Relaxed crystal structures

Ca2InSbO6 (P21/c), relaxed in r2SCAN:
{"group": "P2_1/c", "cell": {"a": 5.521, "b": 5.712, "c": 9.638, "beta": 124.82}, "sites": [["Ca", "4e", 0.2336, 0.0548, 0.7485], ["In", "2a", 0, 0, 0], ["Sb", "2d", 0.5, 0, 0.5], ["O", "4e", 0.1559, 0.1899, 0.4479], ["O", "4e", 0.2557, 0.7121, 0.4407], ["O", "4e", 0.3677, 0.0422, 0.2613]]}

Sr2CaUO6 (P21/c), relaxed in r2SCAN:
{"group": "P2_1/c", "cell": {"a": 5.929, "b": 6.087, "c": 10.301, "beta": 124.89}, "sites": [["Sr", "4e", 0.2343, 0.0482, 0.7475], ["Ca", "2a", 0, 0, 0], ["U", "2d", 0.5, 0, 0.5], ["O", "4e", 0.1678, 0.1888, 0.4509], ["O", "4e", 0.2523, 0.72, 0.4393], ["O", "4e", 0.3688, 0.0425, 0.2655]]}

Sr2CaTeO6 (P21/c), relaxed in PBEsol:
{"group": "P2_1/c", "cell": {"a": 5.766, "b": 5.853, "c": 9.997, "beta": 125}, "sites": [["Sr", "4e", 0.2591, 0.0395, 0.7495], ["Ca", "2a", 0, 0, 0], ["Te", "2d", 0.5, 0, 0.5], ["O", "4e", 0.1902, 0.0262, 0.2712], ["O", "4e", 0.2718, 0.6925, 0.0397], ["O", "4e", 0.3587, 0.232, 0.0468]]}

Ca2LaSbO6 (P21/c), relaxed in r2SCAN:
{"group": "P2_1/c", "cell": {"a": 5.67, "b": 5.984, "c": 10.044, "beta": 124.73}, "sites": [["Ca", "4e", 0.2497, 0.0488, 0.737], ["La", "2a", 0, 0, 0], ["Sb", "2d", 0.5, 0, 0.5], ["O", "4e", 0.1551, 0.0756, 0.278], ["O", "4e", 0.2553, 0.6708, 0.046], ["O", "4e", 0.4191, 0.2249, 0.0838]]}
